Relaxed structures: amorphous As24Ga6Te70

A learned potential made each cell by melting and quenching, and set its density. DFT then relaxed only the atoms.

A cell of the glass (As19Ga5Te56), relaxed in r2SCAN-D3:
80
Lattice="13.9224 0 0 0 13.9224 0 0 0 13.9224" pbc="T T T"
Te 11.532 7.414 0.106
Te 7.531 8.148 0.062
As 5.872 11.579 0.54
As 5.031 0.009 0.814
Te 9.829 9.542 0.841
Te 1.995 3.139 0.983
Te 0.619 5.468 1.048
Te 9.532 0.875 1.267
As 10.183 5.543 1.495
Te 12.497 12.321 1.474
Te 4.03 10.158 1.76
Te 7.645 11.63 2.476
As 7.046 7.722 2.621
Te 12.623 0.868 2.65
Te 6.038 5.294 2.666
Te 3.459 13.628 2.9
Te 12.23 4.627 2.953
Te 1.118 8.943 3.186
Te 8.388 2.348 3.381
Ga 2.789 3.444 3.484
Te 9.366 6.924 3.566
Te 3.584 6.025 3.804
As 12.552 8.429 3.989
As 0.556 11.401 4.037
Te 4.674 1.819 4.211
As 0.499 0.626 4.605
Te 6.313 10.28 4.592
Te 10.517 11.646 4.562
Te 10.644 2.901 4.824
Te 0.617 3.218 4.962
As 13.498 6.656 5.444
As 12.643 10.441 5.475
Te 7.001 4.734 5.983
Te 2.336 11.536 6.003
Ga 4.672 5.855 6.297
Te 6.767 12.257 6.455
Te 12.89 0.089 6.687
Te 11.317 5.812 6.79
Te 8.812 8.575 6.8
Ga 9.161 11.244 6.776
Te 4.691 8.281 7.248
Te 0.811 7.935 7.413
Te 9.334 1.477 7.522
Te 3.295 4.152 7.738
As 6.755 1.598 7.796
As 0.655 12.377 7.864
As 11.162 8.238 8.023
Te 2.452 0.328 8.435
Te 12.935 4.005 8.448
Ga 1.191 5.531 8.403
As 6.774 4.015 8.501
Ga 6.899 8.38 8.604
Te 10.619 11.695 8.922
Te 9.319 3.931 9.072
Te 4.204 12.149 9.426
Te 2.435 10.124 9.893
Te 6.637 0.536 10.211
Te 0.758 2.057 10.218
Te 7.856 6.52 10.258
Te 6.708 10.357 10.349
Te 10.499 7.505 10.444
As 12.464 0.712 10.544
As 9.28 10.599 10.899
As 3.992 6.226 10.956
Te 0.021 8.279 11.005
Te 1.352 5.791 11.095
Te 4.181 3.594 11.215
As 8.972 0.904 11.378
Te 13.587 12.38 11.37
Te 11.178 4.275 12.535
Te 3.702 13.787 12.538
Te 9.128 12.547 12.719
Te 3.247 9.793 12.929
Te 12.326 1.903 12.991
Te 7.746 4.217 13.21
As 7.714 1.647 13.392
Te 4.464 6.521 13.557
As 5.042 3.945 13.678
Te 0.642 8.876 13.739
Te 0.87 13.052 13.734

A cell of the glass (As19Ga5Te56), relaxed in r2SCAN-D3:
80
Lattice="13.9224 0 0 0 13.9224 0 0 0 13.9224" pbc="T T T"
Te 0.371 0.643 0.069
Te 10.817 13.341 0.269
Te 8.857 4.993 0.386
Te 3.456 7.475 0.666
As 6.315 12.945 0.752
Te 11.916 2.814 1.283
Te 12.686 5.476 1.254
Te 12.339 11.177 1.27
As 10.352 6.693 1.793
Te 7.251 8.083 1.791
Te 2.654 3.619 2.007
As 8.629 11.687 2.048
Te 4.153 13.739 2.002
Te 6.569 3.228 2.318
As 3.556 5.781 3.078
Te 10.475 10.171 3.089
Te 1.292 10.87 3.082
Te 8.913 0.13 3.211
Te 6.878 10.256 3.447
As 5.036 1.617 3.703
Te 13.061 7.869 3.69
As 5.975 5.28 3.844
Te 11.851 2.198 4.012
Te 9.726 5.607 4.127
As 13.519 4.202 4.37
Te 1.732 0.935 4.571
Te 3.05 9.436 4.707
Te 0.165 12.608 4.875
Te 6.904 0.256 5.083
Te 2.063 6.074 5.197
As 12.047 6.03 5.3
As 12.571 9.748 5.519
Te 4.475 11.57 5.651
Te 5.614 4.056 6.077
As 0.751 3.32 6.388
Te 9.077 2.679 6.723
Te 3.592 0.96 6.82
Ga 3.978 5.836 6.986
Te 10.621 8.674 6.968
Te 10.223 12.785 6.958
As 8.787 10.619 7.117
Te 0.486 9.01 7.371
Te 13.038 1.46 7.468
Te 5.064 8.129 7.532
As 2.823 12.427 7.514
Te 10.32 4.813 8.006
Te 0.259 5.207 8.372
Te 12.463 12.12 8.605
As 6.377 12.991 8.752
Ga 12.263 3.391 9.049
As 8.039 2.555 9.135
Te 5.604 1.544 9.194
Te 2.976 4.647 9.178
Te 6.668 6.588 9.158
As 12.56 9.49 9.188
Te 8.581 10.341 9.741
Te 4.199 11.932 9.703
As 9.376 0.564 10.043
Te 1.281 1.096 10.022
Te 1.037 10.64 10.13
As 7.757 12.697 10.747
Ga 4.701 6.059 10.763
Te 11.359 6.782 11.081
As 0.929 7.358 11.401
Te 11.555 12.567 11.42
Ga 13.136 0.736 11.579
Te 11.825 3.014 11.589
Te 3.476 8.178 11.787
Te 8.755 6.4 11.924
Te 1.053 4.906 12.289
Te 9.028 1.751 12.397
Te 2.649 1.136 12.52
Te 5.362 4.291 12.461
Te 6.349 0.836 12.79
Te 1.124 10.953 12.889
Te 11.596 8.925 12.986
Te 7.134 9.284 13.146
As 0.25 8.523 13.515
Te 5.011 10.991 13.515
Ga 3.208 4.978 13.761

A cell of the glass (As19Ga5Te56), relaxed in r2SCAN-D3:
80
Lattice="13.9224 0 0 0 13.9224 0 0 0 13.9224" pbc="T T T"
Te 4.468 7.87 0.096
Te 11.825 10.058 0.495
Ga 11.983 12.694 0.507
Te 1.759 4.813 0.891
Te 11.862 2.792 0.953
Te 4.104 11.535 1.546
Te 9.411 5.675 1.686
Te 7.807 11.066 1.752
Te 6.181 1.063 2.105
As 5.331 3.503 2.138
As 1.574 7.172 2.133
Te 1.806 1.237 2.34
As 9.743 3.168 2.463
Te 12.949 7.248 2.565
Te 11.691 0.158 2.723
Te 5.789 8.153 2.734
Ga 4.016 13.748 2.918
Te 9.73 9.516 2.973
Te 0.692 11.096 3.495
As 4.205 10.025 3.743
Ga 0.148 13.64 3.831
Te 2.493 3.524 3.947
Te 6.754 4.496 4.155
Te 8.939 13.653 4.624
Te 13.465 3.642 4.652
Te 4.7 6.269 4.743
Te 10.548 3.805 4.938
Ga 13.572 6.238 4.89
Te 7.897 8.699 5.04
Te 12.455 10.614 5.095
Te 6.084 11.034 5.297
Te 3.756 13.005 5.426
Te 1.67 7.649 5.762
As 10.578 1.172 6.097
Te 0.323 0.622 6.29
Te 3.685 2.103 6.511
Te 11.669 7.223 6.519
Te 6.998 0.453 6.562
As 13.619 9.025 6.926
Te 4.132 4.705 7.493
As 13.737 12.46 7.712
As 8.895 1.607 7.876
Te 6.922 4.652 7.92
Te 2.201 11.165 7.968
As 5.635 8.273 8.229
As 12.269 2.637 8.443
As 8.167 7.85 8.387
Te 10.345 13.386 8.572
Te 8.678 10.409 8.776
Te 0.843 5.5 8.854
Ga 12.229 6.217 8.927
Te 4.568 0.831 9.032
Te 11.551 10.127 8.996
Te 5.41 10.78 8.971
As 0.614 3.002 9.435
Te 10.612 4.326 9.597
As 0.178 13.703 9.832
As 11.887 0.89 10.152
Te 3.87 3.179 10.332
Te 4.701 7.109 10.381
As 6.54 5.226 10.542
Te 1.684 10.291 10.57
Te 8.515 6.972 10.844
Te 12.013 8.085 10.756
Te 7.173 1.119 11.081
As 13.581 11.821 11.335
Te 6.28 10.656 12.034
Te 0.146 3.005 12.089
Te 0.737 5.722 12.375
As 10.098 10.497 12.46
Te 3.824 13.295 12.599
Te 8.45 2.778 12.935
Te 9.915 13.079 12.866
As 6.495 13.152 12.898
Te 3.945 2.103 12.97
Te 0.408 13.333 13.406
Te 11.231 5.346 13.587
As 8.106 9.517 13.633
Te 6.424 4.457 13.757
Te 1.826 8.689 13.917

A cell of the glass (As19Ga5Te56), relaxed in r2SCAN-D3:
80
Lattice="13.9224 0 0 0 13.9224 0 0 0 13.9224" pbc="T T T"
Te 10.408 5.018 0.053
Te 11.73 11.21 0.126
As 4.223 12.231 0.115
Te 0.613 13.767 0.199
Ga 9.771 7.56 0.29
As 3.138 0.458 0.849
Te 0.025 3.708 0.794
Te 1.481 10.852 0.831
Te 10.73 1.197 0.919
Te 6.658 1.08 1.33
Te 7.438 7.37 1.463
As 8.67 11.584 1.501
Te 3.037 8.571 1.672
Te 11.491 8.88 1.91
As 0.585 5.992 2.028
As 10.761 12.741 2.062
Te 5.107 11.419 2.475
As 2.938 5.57 2.787
As 7.15 12.973 2.898
Te 13.801 0.137 3.275
As 11.415 2.208 3.3
As 9.452 9.603 3.424
Te 10.657 4.794 3.582
Te 0.778 11.46 3.616
Te 2.314 3.139 3.678
Te 6.464 3.764 4.264
Te 2.841 9.075 4.491
Te 9.62 0.855 4.657
Te 6.398 6.556 4.854
As 2.91 6.472 5.113
Te 10.635 11.195 5.13
Te 4.744 0.173 5.176
Ga 4.281 2.764 5.464
Ga 8.535 2.939 5.813
Te 0.559 5.376 5.783
Te 6.819 9.71 5.785
Te 13.415 13.086 5.996
As 10.25 4.665 6.158
As 9.004 8.203 6.181
Te 12.854 8.962 6.22
Te 12.15 2.945 6.903
Te 7.161 13.265 6.904
Ga 3.352 13.211 7.24
Te 2.821 10.633 7.33
Te 1.245 0.849 7.387
As 6.148 5.735 7.392
As 10.608 9.724 7.365
Ga 5.152 9.546 7.845
Te 3.255 3.308 7.856
Te 7.563 1.894 8.026
Te 0.076 7.079 7.955
Te 4.146 7.17 8.279
Te 8.237 6.999 8.434
Te 8.873 12.061 9.046
Te 13.081 11.594 9.44
Te 4.843 13.407 9.461
As 10.227 0.331 9.619
Te 12.264 3.284 9.673
Te 5.353 3.68 9.767
Te 11.459 7.453 10.061
Te 6.116 10.408 10.249
Te 8.744 3.996 10.457
Te 1.15 4.4 10.461
Te 13.306 9.317 10.981
Te 2.801 12.571 11.085
Te 3.517 9.726 11.198
As 11.832 13.126 11.19
Te 13.565 1.194 11.349
As 7.001 7.983 11.3
Te 3.839 5.515 11.429
Te 8.959 1.424 11.634
Te 9.504 8.847 11.833
Te 3.636 1.7 12.521
As 13.501 5.09 12.503
Te 8.277 12.25 12.877
Te 7.79 4.864 12.976
As 6.105 13.685 13.074
Te 5.756 8.684 13.536
Te 0.96 7.107 13.58
Te 4.081 4.139 13.845

A cell of the glass (As20Ga4Te56), relaxed in r2SCAN-D3:
80
Lattice="13.9259 0 0 0 13.9259 0 0 0 13.9259" pbc="T T T"
Te 9.621 2.369 0.036
Te 10.957 12.152 0.287
As 0.694 10.17 0.413
As 10.29 8.424 0.467
Ga 8.871 13.779 0.463
Te 2.774 5.377 0.656
As 10.533 5.951 0.778
Te 3.205 9.179 0.812
Te 13.345 3.327 1.012
Te 13.18 6.208 1.23
As 8.024 8.185 1.405
Te 4.272 11.713 1.516
As 1.983 3.09 1.689
Te 1.978 13.019 2.126
Te 13.198 9.072 2.318
Te 5.271 2.288 2.48
Te 4.713 6.135 2.533
Te 7.833 10.589 2.469
Te 12.415 0.142 2.568
As 9.465 2.498 2.657
As 7.433 3.978 2.732
As 10.444 11.152 2.671
As 8.301 0.324 2.828
Te 9.249 6.609 3.21
As 10.263 13.281 3.938
Te 2.72 8.856 4.199
As 0.744 10.604 4.343
Te 13.881 6.103 4.429
Te 13.778 1.448 4.723
As 4.738 2.925 4.933
Te 3.533 5.312 4.853
As 12.222 7.976 5.085
Te 12.336 3.903 5.238
Te 1.986 12.922 5.151
Te 6.435 7.837 5.293
As 8.604 9.301 5.342
Te 7.162 4.005 5.425
Te 5.297 12.153 5.482
Ga 4.596 9.663 5.851
Te 11.899 11.663 6.12
Te 7.741 1.381 6.348
As 13.675 9.729 6.449
Te 7.918 11.66 6.371
Te 10.401 1.748 6.964
Te 11.006 6.588 6.957
Te 1.776 1.735 7.407
As 4.425 1.118 7.808
Te 9.474 8.769 7.804
Te 1.674 11.861 7.893
Ga 13.157 12.685 8.235
Te 4.47 3.705 8.45
Te 1.188 7.153 8.431
Te 4.335 9.47 8.518
As 3.85 6.898 8.582
Te 13.512 1.212 9.063
Te 7.656 6.034 9.105
As 13.784 4.977 9.163
Te 10.26 3.203 9.461
As 6.92 3.57 9.544
Te 8.97 13.036 9.537
Te 4.665 13.484 9.892
Te 11.879 6.565 10.184
Te 12.002 11.382 10.222
Te 0.554 10.151 10.489
As 7.006 0.387 10.833
Te 10.792 0.776 10.795
Te 3.976 6.566 11.207
Ga 6.602 7.038 11.277
Te 2.756 2.832 11.396
Te 0.378 4.302 11.713
Te 3.555 9.506 11.774
Te 9.801 8.891 11.864
Te 7.072 9.496 11.93
Te 1.904 12.092 11.993
Te 11.093 4.677 12.112
Te 6.499 3.246 12.158
Te 13.72 8.329 12.675
Te 6.682 13.117 13.103
Te 7.187 5.601 13.401
Te 2.264 1.263 13.637

A cell of the glass (As19Ga5Te56), relaxed in r2SCAN-D3:
80
Lattice="13.9224 0 0 0 13.9224 0 0 0 13.9224" pbc="T T T"
Te 0.817 4.516 0.04
Te 9.123 2.811 0.383
Te 10.881 10.057 0.417
Te 1.668 0.219 0.87
Te 6.205 0.796 0.986
As 13.229 11.05 0.956
As 3.869 4.747 1.358
Te 4.068 12.859 1.406
Te 4.719 8.741 1.594
Te 9.771 12.458 1.792
Ga 6.952 7.37 1.88
Te 7.216 11.351 2.032
Te 0.528 8.831 2.065
Te 6.34 4.761 2.345
Te 11.117 6.091 2.524
As 0.59 4.336 2.661
As 2.731 3.059 2.768
Te 12.928 2.252 2.964
Te 3.233 6.922 3.039
Te 13.058 12.1 3.397
Te 9.068 1.18 3.738
Te 12.371 8.251 3.756
Te 8.447 7.951 4.001
As 10.63 11.459 4.117
As 5.136 1.399 4.512
Te 10.381 4.993 4.921
Te 2.903 10.166 4.932
As 3.723 3.432 5.038
Te 6.332 9.341 5.113
Te 12.633 3.446 5.453
As 10.31 13.557 5.475
Te 7.285 2.426 5.599
Te 1.348 6.502 5.722
Te 5.082 7.028 5.946
Te 2.492 12.724 5.853
As 4.951 13.602 6.254
Te 1.802 2.226 6.352
Te 8.348 12.279 6.63
As 2.813 8.367 6.908
Te 11.121 10.71 7.426
Te 7.452 5.968 7.504
Te 9.542 8.31 7.48
Te 13.721 9.461 7.647
Te 13.692 5.58 7.834
Te 13.49 13.453 8.034
Te 5.558 3.205 8.053
As 4.296 0.884 8.342
Te 10.001 2.029 8.255
As 1.533 3.695 8.556
Te 3.681 5.28 8.731
Ga 8.468 13.879 8.726
Ga 0.666 11.382 9.236
Te 3.322 11.493 9.41
As 13.487 1.619 9.597
Te 4.847 8.846 9.729
Te 7.214 10.703 9.899
Te 6.202 0.192 10.023
As 8.976 8.698 10.031
Te 7.064 6.839 10.121
As 12.891 8.329 10.357
Te 1.257 6.856 10.542
Te 9.731 12.225 10.498
As 9.993 2.11 10.869
Te 1.792 1.589 10.973
As 11.875 0.482 11.148
Te 11.324 4.324 11.188
Te 13.483 10.599 11.444
Te 5.96 4.049 11.905
Te 3.665 12.018 12.244
As 1.364 13.272 12.316
Te 2.596 8.047 12.634
Te 8.218 13.409 12.672
Te 12.02 7.524 12.934
Te 7.091 10.844 13.074
Te 4.405 2.43 13.435
Te 8.257 7.314 13.535
Te 12.411 1.126 13.613
As 11.594 3.664 13.724
Ga 7.548 4.814 13.829
Ga 0.511 7.139 13.864
